Relaxed structures: bilayer TiSe2

The layers stand free in vacuum.

One layer alone (2 Se and 1 Ti atoms), relaxed in r2SCAN+rVV10:
3
Lattice="3.5418 0 0 -1.7709 3.0673 0 0 0 25.92" pbc="T T F"
Se 1.771 1.022 14.486
Ti 0 0 16.009
Se 0 2.045 17.532
